Relaxed structures from a DFT study of these cases:
- Mo in place of one Al atom in the top plane of the Al/Rh-terminated RhAl(110) surface
- Mo in place of one Al atom 2.2 Å below the Al/Rh-terminated RhAl(110) surface
- Mo in place of one Al atom 4.3 Å below the Al/Rh-terminated RhAl(110) surface

They can include metastable forms, forms that only their symmetry keeps from distorting, and reference structures, such as a clean host or a free molecule. Many lattices were held, and may come from another functional. Learned potentials proposed many of the starting structures, and made any amorphous part.

A slab (35 Al, 1 Mo and 36 Rh atoms), relaxed in rev-vdW-DF2 with the first 24 atoms held:
72
Lattice="8.9631 0 0 -2.9877 8.4505 0 0 0 24.1" pbc="T T F"
Rh 4.482 0 5.5
Al 1.992 0.704 5.5
Rh -0.498 1.408 5.5
Al 5.975 2.113 5.5
Rh 3.486 2.817 5.5
Al 0.996 3.521 5.5
Rh -1.494 4.225 5.5
Al 4.979 4.929 5.5
Rh 2.49 5.634 5.5
Al 0 6.338 5.5
Rh -2.49 7.042 5.5
Al 3.984 7.746 5.5
Al 0 0 7.613
Rh 6.473 0.704 7.613
Al 3.984 1.408 7.613
Rh 1.494 2.113 7.613
Al -0.996 2.817 7.613
Rh 5.477 3.521 7.613
Al 2.988 4.225 7.613
Rh 0.498 4.929 7.613
Al -1.992 5.634 7.613
Rh 4.482 6.338 7.613
Al 1.992 7.042 7.613
Rh -0.498 7.746 7.613
Rh 4.481 0.001 9.722
Al 1.992 0.704 9.713
Rh -0.498 1.408 9.725
Al 5.975 2.113 9.713
Rh 3.486 2.815 9.722
Al 0.995 3.521 9.71
Rh 7.467 4.224 9.723
Al 4.981 4.93 9.71
Rh 2.49 5.634 9.713
Al -0.001 6.338 9.71
Rh -2.487 7.044 9.723
Al 3.985 7.747 9.71
Al 0.003 0.001 11.845
Rh 6.469 0.699 11.823
Al 3.984 1.409 11.846
Rh 1.499 2.118 11.823
Al 7.964 2.816 11.845
Rh 5.47 3.522 11.825
Al 2.983 4.238 11.825
Rh 0.496 4.928 11.815
Al -1.992 5.634 11.843
Rh 4.484 6.339 11.815
Al 1.996 7.03 11.825
Rh -0.49 7.746 11.825
Rh 4.485 0 13.933
Rh -0.498 1.408 13.91
Rh 3.483 2.817 13.933
Rh 7.465 4.228 13.911
Rh 2.49 5.634 13.9
Rh -2.485 7.039 13.911
Al 1.98 0.701 13.961
Al 5.988 2.116 13.961
Al 0.986 3.534 13.968
Al 4.977 4.945 13.967
Al 0.003 6.322 13.967
Al 3.994 7.734 13.968
Rh 6.478 0.704 15.965
Rh 1.49 2.113 15.965
Rh 5.474 3.524 15.964
Rh 0.499 4.931 15.972
Rh 4.482 6.337 15.972
Rh -0.494 7.743 15.964
Mo 3.984 1.409 16.113
Al 7.961 2.828 16.178
Al 2.985 4.219 16.23
Al -1.991 5.634 16.199
Al 1.995 7.048 16.229
Al -2.981 8.439 16.178

A slab (35 Al, 1 Mo and 36 Rh atoms), relaxed in rev-vdW-DF2 with the first 24 atoms held:
72
Lattice="8.9631 0 0 -2.9877 8.4505 0 0 0 24.1" pbc="T T F"
Rh 4.482 0 5.5
Al 1.992 0.704 5.5
Rh -0.498 1.408 5.5
Al 5.975 2.113 5.5
Rh 3.486 2.817 5.5
Al 0.996 3.521 5.5
Rh -1.494 4.225 5.5
Al 4.979 4.929 5.5
Rh 2.49 5.634 5.5
Al 0 6.338 5.5
Rh -2.49 7.042 5.5
Al 3.984 7.746 5.5
Al 0 0 7.613
Rh 6.473 0.704 7.613
Al 3.984 1.408 7.613
Rh 1.494 2.113 7.613
Al -0.996 2.817 7.613
Rh 5.477 3.521 7.613
Al 2.988 4.225 7.613
Rh 0.498 4.929 7.613
Al -1.992 5.634 7.613
Rh 4.482 6.338 7.613
Al 1.992 7.042 7.613
Rh -0.498 7.746 7.613
Al 1.991 0.705 9.705
Rh 8.463 1.407 9.72
Al 5.976 2.113 9.71
Rh 3.488 2.818 9.72
Al 0.997 3.52 9.704
Rh -1.491 4.226 9.724
Al 4.981 4.931 9.713
Rh 2.489 5.634 9.724
Al 0 6.338 9.714
Rh -2.489 7.042 9.724
Al 3.983 7.744 9.713
Rh 1.491 8.449 9.724
Al 8.96 0.001 11.837
Rh 6.468 0.705 11.822
Al 3.982 1.41 11.837
Rh 1.494 2.112 11.808
Al -0.994 2.815 11.837
Rh 5.483 3.52 11.822
Al 2.991 4.224 11.837
Rh 0.502 4.925 11.83
Al -1.984 5.635 11.848
Rh 4.482 6.338 11.831
Al 1.984 7.04 11.848
Rh -0.502 7.75 11.83
Rh 4.472 0.007 13.92
Rh 8.459 1.402 13.899
Rh 3.492 2.822 13.899
Rh -1.484 4.218 13.92
Rh 2.494 5.626 13.918
Rh 6.47 7.049 13.918
Al 1.983 0.727 13.968
Al 5.976 2.113 13.975
Al 1.005 3.498 13.968
Al 4.998 4.92 13.978
Al 3.965 7.755 13.978
Mo 0 6.338 14.12
Rh 6.458 0.706 15.968
Rh 1.494 2.113 15.98
Rh 5.493 3.519 15.968
Rh 0.52 4.884 16.038
Rh 4.482 6.338 15.958
Rh -0.52 7.792 16.038
Al 8.925 0.019 16.211
Al 3.994 1.447 16.215
Al 7.957 2.778 16.215
Al 3.026 4.206 16.211
Al 6.949 5.627 16.233
Al 2.014 7.049 16.233

A slab (35 Al, 1 Mo and 36 Rh atoms), relaxed in rev-vdW-DF2 with the first 24 atoms held:
72
Lattice="8.9631 0 0 -2.9877 8.4505 0 0 0 24.1" pbc="T T F"
Rh 4.482 0 5.5
Al 1.992 0.704 5.5
Rh -0.498 1.408 5.5
Al 5.975 2.113 5.5
Rh 3.486 2.817 5.5
Al 0.996 3.521 5.5
Rh -1.494 4.225 5.5
Al 4.979 4.929 5.5
Rh 2.49 5.634 5.5
Al 0 6.338 5.5
Rh -2.49 7.042 5.5
Al 3.984 7.746 5.5
Al 0 0 7.613
Rh 6.473 0.704 7.613
Al 3.984 1.408 7.613
Rh 1.494 2.113 7.613
Al -0.996 2.817 7.613
Rh 5.477 3.521 7.613
Al 2.988 4.225 7.613
Rh 0.498 4.929 7.613
Al -1.992 5.634 7.613
Rh 4.482 6.338 7.613
Al 1.992 7.042 7.613
Rh -0.498 7.746 7.613
Rh 4.482 0 9.723
Al 1.99 0.697 9.712
Rh -0.495 1.408 9.729
Al 5.984 2.11 9.712
Rh 3.491 2.808 9.727
Al 0.993 3.52 9.712
Rh -1.494 4.225 9.734
Al 4.982 4.931 9.712
Rh 2.484 5.642 9.727
Al -0.008 6.341 9.712
Rh 6.471 7.043 9.729
Al 3.985 7.753 9.712
Rh 6.478 0.707 11.832
Rh 1.494 2.097 11.837
Rh 5.491 3.51 11.836
Rh 0.484 4.94 11.836
Rh 4.481 6.354 11.837
Rh -0.503 7.743 11.832
Al 0 0 11.856
Al 3.991 1.39 11.857
Al -0.982 2.809 11.856
Mo 2.988 4.225 11.902
Al 6.957 5.642 11.856
Al 1.985 7.061 11.857
Rh 4.482 0 13.927
Rh -0.494 1.407 13.918
Rh 3.498 2.791 13.948
Rh -1.494 4.225 13.909
Rh 2.477 5.66 13.948
Rh 6.469 7.043 13.918
Al 1.989 0.691 14.007
Al 5.99 2.105 14.007
Al 0.987 3.517 14.016
Al 4.988 4.933 14.016
Al -0.015 6.346 14.007
Al 3.987 7.76 14.007
Rh 6.478 0.706 15.997
Rh 1.502 2.11 15.993
Rh 5.479 3.517 15.993
Rh 0.497 4.934 15.993
Rh 4.473 6.341 15.993
Rh -0.503 7.745 15.997
Al 0 0 16.203
Al 3.994 1.38 16.248
Al -0.992 2.816 16.199
Al 2.988 4.225 16.228
Al 6.967 5.635 16.199
Al 1.981 7.07 16.248
